Relaxed structures from a DFT study of a Si dangling bond (backed by three C) near the interface of SiO2 on the polar faces of 4H-SiC (model 3)

They can include metastable forms and reference structures, such as a clean host or a free molecule. Learned potentials proposed many of the starting structures, and made any amorphous part.

A reaction's end (C91H8O62Si119), relaxed in r2SCAN:
280
Lattice="11.0972 0 0 -0.4268 11.089 0 -0.2774 0.1456 26.3739" pbc="T T T"
C 4.123 4.506 0.591
C 3.273 7.493 0.574
C 0.038 0.061 0.732
C 8.032 0.798 0.655
C 5.029 1.535 0.683
C 1.959 2.193 0.736
C 10.129 3.022 0.712
C 7.134 3.773 0.663
C 1.154 5.23 0.729
C 6.312 6.717 0.743
C 5.509 9.654 0.66
C 9.298 5.976 0.776
C 0.333 8.181 0.775
C 8.51 8.992 0.804
C 2.415 10.418 0.825
Si 3.715 2.761 1.219
Si 9.772 1.272 1.257
Si 6.737 2.036 1.294
Si 0.726 3.507 1.319
Si 8.848 4.251 1.305
Si 5.849 4.99 1.29
Si 2.865 5.748 1.251
Si 8.029 7.212 1.326
Si 5.012 7.949 1.284
Si 4.189 10.893 1.265
Si -0.105 6.464 1.352
Si 2.029 8.665 1.358
Si 10.229 9.454 1.389
Si 7.174 10.193 1.352
Si 1.625 0.553 1.603
C 9.73 1.285 3.183
C 6.727 2.03 3.183
C 3.722 2.769 3.15
C 0.747 3.506 3.214
C 8.855 4.244 3.2
C 5.859 4.988 3.18
C 2.885 5.737 3.164
C -0.097 6.466 3.237
C 8.017 7.223 3.213
C 5.01 7.948 3.182
C 2.04 8.672 3.246
C 7.165 10.171 3.225
C 4.168 10.896 3.182
C 10.177 9.433 3.267
C 1.615 0.551 3.394
Si 6.3 0.307 3.832
Si 8.439 2.517 3.821
Si 5.436 3.264 3.806
Si 2.458 4.008 3.815
Si 10.565 4.743 3.847
Si 7.576 5.482 3.823
Si 4.584 6.222 3.818
Si 6.724 8.438 3.832
Si 3.744 9.175 3.845
Si 3.344 1.056 3.87
Si 0.312 1.801 3.891
Si 1.611 6.95 3.858
Si 9.726 7.702 3.863
Si 0.769 9.893 3.927
Si 8.88 10.661 3.855
C 6.3 0.304 5.725
C 8.437 2.518 5.722
C 5.442 3.264 5.707
C 2.461 4.007 5.723
C 10.572 4.744 5.743
C 7.578 5.48 5.721
C 4.588 6.221 5.718
C 6.723 8.433 5.726
C 3.742 9.179 5.741
C 8.871 10.656 5.748
C 3.331 1.054 5.758
C 0.322 1.795 5.772
C 1.613 6.955 5.754
C 9.721 7.7 5.756
C 0.766 9.908 5.8
Si 6.723 2.032 6.341
Si 8.863 4.248 6.348
Si 5.867 4.989 6.342
Si 7.155 10.157 6.349
Si 1.614 0.56 6.391
Si 9.715 1.294 6.371
Si 3.742 2.783 6.362
Si 0.756 3.519 6.378
Si 2.89 5.725 6.369
Si -0.095 6.469 6.377
Si 8.008 7.204 6.356
Si 5.016 7.941 6.36
Si 2.044 8.675 6.395
Si 10.148 9.423 6.39
Si 4.173 10.9 6.369
C 9.72 1.292 8.249
C 6.721 2.03 8.225
C 3.734 2.783 8.247
C 8.869 4.252 8.231
C 5.865 4.989 8.231
C 8.014 7.206 8.242
C 5.012 7.936 8.25
C 7.154 10.15 8.23
C 4.162 10.895 8.25
C 1.609 0.561 8.286
C 0.758 3.518 8.273
C 2.889 5.725 8.265
C -0.089 6.476 8.271
C 2.039 8.678 8.286
C 10.152 9.428 8.278
Si 8.01 0.79 8.843
Si 7.158 3.765 8.845
Si 10.992 0.067 8.909
Si 5.001 1.541 8.861
Si 2.041 2.289 8.916
Si 10.14 3.016 8.886
Si 4.164 4.495 8.902
Si 1.186 5.241 8.906
Si 9.298 5.975 8.875
Si 6.306 6.711 8.866
Si 3.309 7.442 8.917
Si 0.333 8.2 8.922
Si 8.443 8.931 8.88
Si 5.446 9.661 8.869
Si 2.459 10.406 8.906
C 8.005 0.777 10.706
C 4.985 1.534 10.738
C 7.162 3.765 10.714
C 6.313 6.711 10.747
C -0.11 0.079 10.826
C 2.041 2.294 10.825
C 10.134 3.011 10.777
C 4.164 4.496 10.808
C 1.185 5.24 10.811
C 9.314 5.978 10.764
C 3.298 7.436 10.829
C 8.456 8.929 10.772
C 5.443 9.652 10.753
C 2.451 10.406 10.803
C 0.337 8.211 10.85
Si 6.717 2.019 11.258
Si 1.61 0.564 11.437
Si 9.659 1.299 11.422
Si 0.735 3.517 11.422
Si 8.858 4.258 11.385
Si 5.897 4.987 11.381
Si -0.084 6.47 11.42
Si 8.022 7.187 11.382
Si 5.025 7.921 11.388
Si 10.144 9.452 11.443
Si 7.156 10.152 11.357
Si 4.17 10.892 11.38
Si 3.761 2.779 11.474
Si 2.88 5.705 11.486
Si 2.054 8.699 11.491
C 6.706 1.979 13.045
C 8.884 4.256 13.235
C 5.875 4.977 13.217
C 8.042 7.193 13.247
C 7.141 10.13 13.225
C 1.602 0.588 13.321
C 9.615 1.289 13.335
C 0.709 3.527 13.302
C 5.036 7.884 13.258
C 4.183 10.877 13.261
C 3.784 2.77 13.442
C 2.861 5.682 13.445
C -0.061 6.492 13.384
C 2.085 8.721 13.436
C 10.168 9.474 13.505
Si 9.696 7.708 13.624
Si 6.317 0.331 13.745
Si 0.231 1.798 13.841
Si 6.759 8.379 13.797
Si 3.359 1.021 13.912
Si 8.249 2.599 13.893
Si 5.646 3.24 13.922
Si 10.504 4.754 13.916
Si 4.639 6.141 13.882
Si 3.869 9.16 13.965
Si 8.761 10.675 13.985
Si 2.393 3.91 14.05
Si 1.66 7.002 14.053
Si 0.83 9.999 14.076
Si 7.513 5.18 14.156
C 7.089 3.426 15.15
O 6.414 0.477 15.367
H 7.673 5.927 15.421
O 6.735 8.297 15.426
O 3.423 0.838 15.535
O 0.082 1.868 15.454
O 4.801 5.968 15.497
O 10.297 4.896 15.552
O 4.234 9.124 15.6
O 8.459 10.695 15.619
O 2.052 3.63 15.687
O 1.728 7.167 15.697
O 1.019 10.238 15.722
H 7.132 3.565 16.222
Si 7.101 11.104 16.439
Si 1.008 2.641 16.525
Si 5.583 8.746 16.476
Si 2.409 0.167 16.599
Si 10.548 4.886 17.145
Si 4.736 6.063 17.093
O 1.7 1.438 17.338
Si 1.875 6.759 17.263
O 6.325 9.942 17.284
O 7.892 1.202 17.452
O -0.009 3.408 17.525
O 5.281 7.537 17.505
O 0.645 5.831 17.601
O 3.209 5.921 17.55
O 5.532 4.861 17.794
O 2.742 10.538 17.815
O 9.345 5.516 18.033
O 1.815 7.899 18.407
Si 7.603 1.66 18.951
O 7.056 3.178 19.022
Si 5.744 4.104 19.204
O 10.509 7.676 19.433
Si 2.595 10.544 19.429
Si 9.639 6.29 19.456
O 4.482 3.179 19.626
O 6.529 0.679 19.686
Si 0.912 8.248 19.72
O 9.003 1.586 19.766
O 1.163 9.858 19.843
O 3.838 9.62 19.926
O 8.187 6.689 20.02
O 3.083 0.95 20.062
O 5.993 5.223 20.342
O 10.438 5.195 20.364
O 5.888 7.878 20.511
Si 3.864 2.191 20.762
Si 6.779 6.561 20.79
Si 4.785 8.938 21.045
O 1.367 7.642 21.163
Si 6.287 0.604 21.3
Si 9.063 1.688 21.371
O 5.041 1.555 21.678
O 2.934 3.058 21.752
O 9.418 3.191 21.801
Si 10.362 4.495 21.817
O 5.587 10.164 21.76
O 10.141 0.665 21.994
O 7.618 1.232 21.977
O 2.786 5.704 22.086
O 3.825 8.127 22.051
Si 2.472 7.283 22.293
O 0.696 4.13 22.444
O 7.111 6.394 22.371
Si 2.298 4.257 22.621
O 9.648 5.557 22.783
O 8.74 9.647 23.243
Si 8.261 6.005 23.428
Si 9.506 11.065 23.433
O 2.015 7.605 23.853
O -0.122 11.022 24.103
O 2.707 4.196 24.204
O 8.676 7.289 24.299
Si 8.062 8.75 24.409
O 9.037 0.842 24.454
O 7.77 4.924 24.496
O 6.455 8.624 24.51
O 7.146 2.44 24.65
O 5.281 4.139 24.596
O 4.081 6.415 24.745
O 3.963 9.121 24.674
O 5.965 11.112 24.651
Si 3.17 7.741 25.04
Si 3.919 4.832 25.098
Si 7.597 1.001 25.176
Si 6.759 3.885 25.186
Si 5.389 9.683 25.178
Si 0.825 0.398 25.55
O 1.365 1.973 25.689
O 8.544 9.449 25.778
O 1.748 10.554 25.774
H 4.758 1.663 25.957
H 9.886 3.192 25.987
H 0.824 5.37 26.003
H 6.053 6.861 26.022
H 9.057 6.136 26.062
H 0.055 8.337 26.051

A reaction's end (C91H8O62Si119), relaxed in r2SCAN:
280
Lattice="11.0972 0 0 -0.4268 11.089 0 -0.2774 0.1456 26.3739" pbc="T T T"
C 4.121 4.499 0.595
C 3.271 7.488 0.579
C 0.036 0.055 0.738
C 8.03 0.791 0.661
C 5.027 1.528 0.688
C 1.957 2.186 0.741
C 10.127 3.015 0.718
C 7.133 3.767 0.667
C 1.152 5.224 0.733
C 6.31 6.712 0.748
C 5.507 9.648 0.666
C 9.295 5.97 0.782
C 0.331 8.176 0.78
C 8.508 8.986 0.81
C 2.413 10.413 0.831
Si 3.714 2.755 1.224
Si 9.77 1.266 1.264
Si 6.735 2.03 1.299
Si 0.724 3.5 1.324
Si 8.847 4.245 1.311
Si 5.847 4.984 1.294
Si 2.863 5.742 1.254
Si 8.027 7.207 1.332
Si 5.01 7.944 1.289
Si 4.187 10.887 1.271
Si -0.107 6.459 1.357
Si 2.026 8.66 1.364
Si 10.227 9.449 1.396
Si 7.172 10.187 1.359
Si 1.623 0.546 1.61
C 9.728 1.277 3.19
C 6.725 2.023 3.189
C 3.721 2.762 3.155
C 0.745 3.5 3.219
C 8.853 4.238 3.206
C 5.857 4.982 3.184
C 2.882 5.732 3.168
C -0.099 6.461 3.241
C 8.015 7.218 3.219
C 5.008 7.942 3.188
C 7.163 10.164 3.231
C 4.167 10.889 3.188
C 2.038 8.667 3.251
C 10.175 9.427 3.274
C 1.612 0.545 3.4
Si 6.299 0.299 3.839
Si 8.438 2.51 3.827
Si 5.435 3.257 3.81
Si 2.457 4.002 3.818
Si 7.575 5.476 3.827
Si 4.582 6.216 3.822
Si 6.722 8.433 3.839
Si 3.342 1.049 3.876
Si 0.309 1.794 3.897
Si 10.563 4.737 3.851
Si 1.609 6.945 3.862
Si 9.724 7.697 3.87
Si 3.741 9.17 3.851
Si 0.766 9.887 3.936
Si 8.878 10.654 3.864
C 6.3 0.295 5.734
C 8.436 2.512 5.728
C 5.442 3.256 5.712
C 2.461 4 5.724
C 10.571 4.74 5.747
C 7.577 5.476 5.726
C 4.586 6.217 5.721
C 6.721 8.428 5.734
C 3.739 9.174 5.749
C 3.329 1.046 5.764
C 0.32 1.788 5.778
C 1.61 6.951 5.756
C 9.719 7.695 5.762
C 0.76 9.901 5.81
C 8.868 10.648 5.757
Si 6.723 2.023 6.344
Si 5.865 4.984 6.343
Si 1.61 0.553 6.399
Si 9.712 1.285 6.378
Si 3.741 2.774 6.363
Si 0.757 3.514 6.379
Si 8.863 4.244 6.351
Si 2.887 5.721 6.369
Si -0.096 6.465 6.383
Si 8.007 7.2 6.362
Si 5.013 7.936 6.365
Si 2.041 8.669 6.404
Si 10.143 9.415 6.406
Si 7.156 10.149 6.365
Si 4.171 10.894 6.377
C 6.721 2.019 8.228
C 3.733 2.772 8.246
C 8.871 4.248 8.234
C 5.863 4.985 8.231
C 8.013 7.202 8.248
C 1.605 0.554 8.293
C 9.716 1.28 8.255
C 0.761 3.513 8.27
C 2.883 5.724 8.262
C -0.091 6.474 8.275
C 5.01 7.933 8.255
C 2.035 8.674 8.294
C 10.145 9.419 8.298
C 7.157 10.14 8.254
C 4.162 10.891 8.26
Si 7.155 3.753 8.833
Si 10.989 0.057 8.928
Si 8.008 0.782 8.86
Si 5.003 1.536 8.869
Si 2.04 2.283 8.916
Si 10.146 3.003 8.873
Si 4.153 4.489 8.885
Si 1.18 5.239 8.91
Si 9.299 5.979 8.879
Si 6.308 6.712 8.866
Si 3.306 7.438 8.92
Si 0.329 8.195 8.943
Si 8.443 8.915 8.918
Si 5.444 9.657 8.882
Si 2.457 10.402 8.914
C 8.001 0.77 10.734
C 7.16 3.755 10.698
C 6.316 6.715 10.746
C 10.982 0.065 10.84
C 4.993 1.535 10.754
C 2.043 2.289 10.826
C 10.147 2.993 10.753
C 4.144 4.49 10.78
C 1.175 5.242 10.812
C 9.316 5.983 10.766
C 3.297 7.433 10.831
C 8.453 8.905 10.833
C 5.441 9.65 10.768
C 2.453 10.406 10.81
C 0.335 8.21 10.865
Si 6.72 2.022 11.285
Si 8.878 4.247 11.312
Si 5.873 4.986 11.309
Si 1.605 0.56 11.44
Si 9.665 1.293 11.427
Si 0.738 3.516 11.413
Si 8.022 7.159 11.438
Si 5.022 7.919 11.392
Si 7.153 10.139 11.389
Si 4.17 10.892 11.392
Si 3.759 2.78 11.467
Si 2.87 5.703 11.475
Si -0.088 6.479 11.465
Si 2.048 8.698 11.493
Si 10.148 9.438 11.516
C 6.715 2.002 13.095
C 8.904 4.258 13.135
C 5.855 4.991 13.126
C 1.605 0.593 13.324
C 0.708 3.522 13.294
C 5.027 7.886 13.267
C 7.138 10.114 13.264
C 4.189 10.888 13.276
C 9.612 1.303 13.354
C 3.791 2.786 13.449
C 2.864 5.681 13.437
C -0.064 6.491 13.386
C 8.026 7.115 13.367
C 2.079 8.726 13.431
C 10.153 9.464 13.482
Si 6.322 0.338 13.774
Si 0.238 1.799 13.845
Si 6.739 8.357 13.849
Si 3.36 1.029 13.919
Si 8.283 2.658 13.863
Si 5.647 3.305 13.894
Si 10.512 4.763 13.89
Si 7.535 5.27 13.886
Si 4.631 6.144 13.866
Si 2.387 3.919 14.045
Si 1.65 6.999 14.039
Si 9.714 7.687 14.02
Si 3.853 9.166 13.966
Si 8.776 10.665 14.002
Si 0.806 9.998 14.071
C 7.163 3.733 15.113
O 6.44 0.557 15.392
O 3.422 0.852 15.543
O 0.091 1.868 15.459
O 10.21 4.829 15.522
O 4.85 5.946 15.479
H 9.701 7.653 15.503
O 6.7 8.257 15.475
O 4.221 9.15 15.6
O 8.454 10.681 15.637
O 2.048 3.642 15.68
O 1.775 7.195 15.678
O 1.015 10.247 15.719
H 7.168 3.726 16.198
Si 1.013 2.65 16.526
Si 5.543 8.75 16.499
Si 7.105 11.106 16.456
Si 2.401 0.172 16.597
Si 10.511 4.883 17.108
Si 4.709 6.047 17.076
Si 1.867 6.752 17.233
O 1.705 1.449 17.344
O 6.294 9.955 17.286
O 7.907 1.207 17.463
O 0.001 3.429 17.52
O 0.587 5.874 17.509
O 3.176 5.861 17.497
O 5.201 7.537 17.513
O 5.52 4.865 17.797
O 2.735 10.534 17.81
O 9.319 5.493 18.028
O 1.838 7.853 18.418
Si 7.606 1.667 18.961
O 7.048 3.182 19.013
Si 5.734 4.104 19.206
Si 9.632 6.272 19.446
O 10.514 7.651 19.422
Si 2.591 10.533 19.424
O 4.476 3.173 19.625
O 6.533 0.682 19.689
Si 0.917 8.221 19.715
O 9.003 1.603 19.779
O 1.165 9.833 19.831
O 3.842 9.617 19.918
O 8.185 6.682 20.018
O 3.076 0.939 20.061
O 5.987 5.22 20.345
O 10.43 5.175 20.354
O 5.888 7.875 20.508
Si 3.856 2.182 20.76
Si 6.778 6.556 20.791
Si 4.784 8.935 21.041
O 1.363 7.626 21.166
Si 6.285 0.602 21.303
Si 9.059 1.689 21.387
O 5.035 1.548 21.676
O 2.927 3.051 21.75
O 9.417 3.189 21.825
Si 10.361 4.494 21.817
O 5.586 10.16 21.757
O 10.135 0.66 22.001
O 7.612 1.233 21.984
O 3.821 8.126 22.046
O 2.796 5.698 22.089
Si 2.472 7.276 22.295
O 0.697 4.138 22.443
O 7.109 6.391 22.372
Si 2.299 4.253 22.622
O 9.648 5.565 22.774
O 8.739 9.639 23.25
Si 8.26 6.001 23.428
Si 9.504 11.058 23.44
O 2.016 7.599 23.855
O -0.124 11.016 24.109
O 2.709 4.188 24.204
O 8.672 7.282 24.305
Si 8.059 8.743 24.416
O 9.034 0.835 24.46
O 7.774 4.914 24.493
O 6.453 8.618 24.517
O 5.282 4.137 24.6
O 7.143 2.433 24.655
O 3.961 9.115 24.678
O 5.963 11.105 24.657
O 4.079 6.409 24.75
Si 3.168 7.735 25.044
Si 3.919 4.826 25.102
Si 7.595 0.994 25.183
Si 6.76 3.88 25.189
Si 5.386 9.677 25.184
Si 0.823 0.393 25.556
O 1.363 1.967 25.694
O 8.542 9.442 25.784
O 1.747 10.548 25.78
H 4.757 1.656 25.962
H 9.883 3.184 25.993
H 0.821 5.363 26.008
H 6.051 6.855 26.027
H 9.054 6.129 26.067
H 0.052 8.333 26.056

A reaction's end (C91H8O62Si119), relaxed in r2SCAN:
280
Lattice="11.0972 0 0 -0.4268 11.089 0 -0.2774 0.1456 26.3739" pbc="T T T"
C 4.122 4.5 0.594
C 3.273 7.488 0.581
C 0.036 0.056 0.735
C 8.03 0.792 0.659
C 5.027 1.529 0.686
C 1.957 2.187 0.739
C 10.127 3.016 0.715
C 7.133 3.767 0.666
C 1.153 5.225 0.731
C 6.311 6.712 0.747
C 5.508 9.649 0.665
C 9.296 5.971 0.781
C 0.331 8.177 0.779
C 8.508 8.987 0.808
C 2.414 10.413 0.829
Si 3.714 2.755 1.222
Si 9.77 1.267 1.261
Si 6.736 2.03 1.297
Si 0.724 3.501 1.322
Si 8.847 4.246 1.309
Si 5.848 4.985 1.292
Si 2.864 5.742 1.254
Si 8.027 7.208 1.33
Si 5.011 7.945 1.289
Si 4.188 10.888 1.27
Si -0.106 6.46 1.355
Si 2.027 8.661 1.363
Si 10.227 9.45 1.393
Si 7.172 10.188 1.357
Si 1.623 0.547 1.607
C 9.727 1.278 3.188
C 6.725 2.024 3.187
C 3.721 2.763 3.152
C 0.745 3.501 3.216
C 8.853 4.239 3.204
C 5.857 4.983 3.182
C 2.883 5.733 3.167
C -0.099 6.462 3.239
C 8.014 7.219 3.217
C 5.008 7.944 3.187
C 7.163 10.166 3.229
C 4.167 10.89 3.187
C 2.037 8.668 3.25
C 10.175 9.428 3.271
C 1.612 0.546 3.398
Si 6.299 0.3 3.838
Si 8.437 2.511 3.825
Si 5.435 3.258 3.808
Si 2.457 4.003 3.816
Si 10.563 4.738 3.848
Si 7.575 5.478 3.825
Si 4.582 6.218 3.82
Si 6.721 8.435 3.837
Si 3.741 9.171 3.85
Si 3.342 1.05 3.874
Si 0.309 1.795 3.894
Si 1.609 6.946 3.86
Si 9.724 7.699 3.867
Si 0.765 9.888 3.934
Si 8.877 10.655 3.861
C 6.299 0.296 5.732
C 8.435 2.513 5.725
C 5.441 3.258 5.709
C 2.461 4.002 5.722
C 10.571 4.741 5.744
C 7.576 5.478 5.723
C 4.586 6.219 5.718
C 6.72 8.43 5.732
C 3.738 9.175 5.747
C 3.328 1.047 5.761
C 0.319 1.788 5.775
C 1.61 6.952 5.754
C 9.718 7.697 5.759
C 0.759 9.903 5.808
C 8.867 10.649 5.754
Si 6.722 2.024 6.342
Si 8.862 4.244 6.347
Si 5.865 4.986 6.34
Si 1.61 0.555 6.397
Si 9.711 1.286 6.375
Si 3.74 2.775 6.36
Si 0.756 3.514 6.374
Si 2.887 5.722 6.365
Si -0.098 6.467 6.38
Si 8.005 7.203 6.359
Si 5.013 7.938 6.363
Si 2.04 8.671 6.401
Si 10.141 9.417 6.404
Si 7.155 10.15 6.364
Si 4.17 10.896 6.376
C 6.719 2.019 8.226
C 3.732 2.774 8.244
C 8.869 4.248 8.23
C 5.862 4.986 8.228
C 8.01 7.205 8.243
C 1.604 0.555 8.291
C 9.714 1.281 8.252
C 0.76 3.512 8.264
C 2.884 5.726 8.257
C -0.093 6.476 8.273
C 5.008 7.935 8.252
C 2.034 8.677 8.292
C 10.142 9.422 8.295
C 7.156 10.141 8.252
C 4.161 10.893 8.259
Si 7.153 3.753 8.83
Si 10.987 0.06 8.929
Si 8.007 0.783 8.859
Si 5.002 1.538 8.867
Si 2.039 2.283 8.913
Si 10.144 3.004 8.868
Si 4.153 4.49 8.881
Si 1.182 5.237 8.899
Si 9.291 5.981 8.869
Si 6.306 6.714 8.866
Si 3.306 7.441 8.916
Si 0.326 8.203 8.936
Si 8.441 8.916 8.92
Si 5.444 9.658 8.881
Si 2.456 10.404 8.914
C 8 0.771 10.732
C 10.143 2.994 10.749
C 7.157 3.756 10.694
C 6.314 6.717 10.742
C 10.98 0.066 10.837
C 4.991 1.537 10.752
C 2.042 2.29 10.824
C 4.144 4.491 10.778
C 1.168 5.248 10.798
C 9.298 5.985 10.757
C 3.297 7.439 10.829
C 8.451 8.907 10.833
C 5.44 9.652 10.766
C 2.451 10.407 10.81
C 0.33 8.223 10.862
Si 6.719 2.022 11.283
Si 8.873 4.245 11.308
Si 5.874 4.99 11.307
Si 1.6 0.559 11.441
Si 9.665 1.292 11.427
Si 0.732 3.511 11.407
Si -0.123 6.504 11.4
Si 5.024 7.921 11.391
Si 7.152 10.139 11.388
Si 4.169 10.893 11.389
Si 3.757 2.781 11.466
Si 2.879 5.71 11.465
Si 8.02 7.169 11.458
Si 2.046 8.7 11.495
Si 10.136 9.439 11.539
H 0.824 5.713 12.894
C 6.712 2.001 13.092
C 8.892 4.253 13.13
C 5.862 4.988 13.123
C 1.609 0.588 13.325
C 0.707 3.505 13.298
C 5.031 7.887 13.267
C 7.14 10.114 13.263
C 4.193 10.892 13.272
C 9.613 1.305 13.355
C 3.792 2.785 13.448
C 0.059 6.372 13.351
C 8.046 7.114 13.372
C 2.085 8.74 13.435
C 2.883 5.688 13.45
C 10.154 9.461 13.478
Si 6.325 0.337 13.773
Si 6.75 8.351 13.844
Si 3.36 1.027 13.919
Si 0.243 1.784 13.851
Si 8.274 2.653 13.865
Si 5.649 3.306 13.893
Si 10.476 4.7 13.925
Si 7.537 5.283 13.888
Si 4.65 6.142 13.869
Si 3.865 9.176 13.966
Si 8.782 10.662 13.995
Si 2.395 3.912 14.054
Si 1.716 7.044 14.099
Si 0.791 9.999 14.077
Si 9.667 7.735 14.332
C 7.162 3.734 15.112
O 6.443 0.561 15.39
O 3.426 0.849 15.543
O 0.099 1.872 15.466
O 10.18 4.759 15.539
O 4.856 5.939 15.484
O 6.697 8.257 15.472
O 4.229 9.165 15.598
O 8.456 10.688 15.632
O 2.057 3.641 15.685
O 1.864 7.243 15.716
O 1.014 10.251 15.721
H 7.168 3.727 16.198
Si 1.023 2.649 16.536
Si 5.546 8.754 16.497
Si 7.109 11.108 16.453
Si 2.405 0.167 16.598
Si 10.512 4.88 17.117
Si 4.716 6.044 17.082
O 1.716 1.447 17.348
Si 1.888 6.753 17.262
O 6.299 9.957 17.284
O 7.908 1.208 17.464
O 0.033 3.441 17.541
O 3.186 5.843 17.517
O 0.581 5.899 17.451
O 5.193 7.542 17.509
O 5.538 4.871 17.806
O 2.732 10.523 17.812
O 9.328 5.477 18.047
O 1.855 7.826 18.467
Si 7.608 1.663 18.963
O 7.05 3.177 19.022
Si 5.738 4.102 19.212
O 10.514 7.646 19.431
Si 2.59 10.529 19.426
Si 9.632 6.269 19.457
O 4.476 3.171 19.621
O 6.536 0.675 19.689
Si 0.912 8.22 19.737
O 9.005 1.6 19.781
O 1.162 9.831 19.836
O 3.841 9.615 19.924
O 8.183 6.674 20.025
O 3.075 0.937 20.06
O 5.986 5.212 20.358
O 10.438 5.177 20.365
O 5.883 7.867 20.517
Si 3.856 2.18 20.757
Si 6.776 6.551 20.799
Si 4.78 8.931 21.047
O 1.343 7.637 21.197
Si 6.285 0.597 21.303
Si 9.059 1.689 21.388
O 5.035 1.545 21.672
O 2.931 3.053 21.747
O 9.411 3.19 21.827
Si 10.362 4.49 21.825
O 5.585 10.157 21.761
O 10.137 0.662 22.001
O 7.612 1.228 21.984
O 2.784 5.7 22.092
O 3.813 8.125 22.052
Si 2.464 7.277 22.308
O 7.111 6.389 22.38
O 0.697 4.123 22.451
Si 2.299 4.249 22.623
O 9.654 5.564 22.782
O 8.738 9.639 23.248
Si 8.265 5.999 23.433
Si 9.504 11.058 23.439
O 2.012 7.598 23.868
O -0.124 11.014 24.108
O 2.713 4.186 24.204
O 8.674 7.283 24.309
Si 8.059 8.744 24.415
O 9.034 0.836 24.459
O 7.782 4.91 24.496
O 6.452 8.618 24.514
O 5.287 4.142 24.597
O 7.141 2.431 24.654
O 3.961 9.115 24.679
O 5.964 11.105 24.655
O 4.08 6.411 24.75
Si 3.17 7.736 25.049
Si 3.922 4.827 25.1
Si 7.595 0.994 25.181
Si 6.763 3.88 25.188
Si 5.387 9.677 25.183
Si 0.823 0.393 25.554
O 1.363 1.968 25.692
O 8.54 9.445 25.782
O 1.747 10.549 25.778
H 4.757 1.657 25.961
H 9.883 3.185 25.991
H 0.822 5.365 26.006
H 6.051 6.857 26.026
H 9.055 6.131 26.066
H 0.054 8.334 26.054
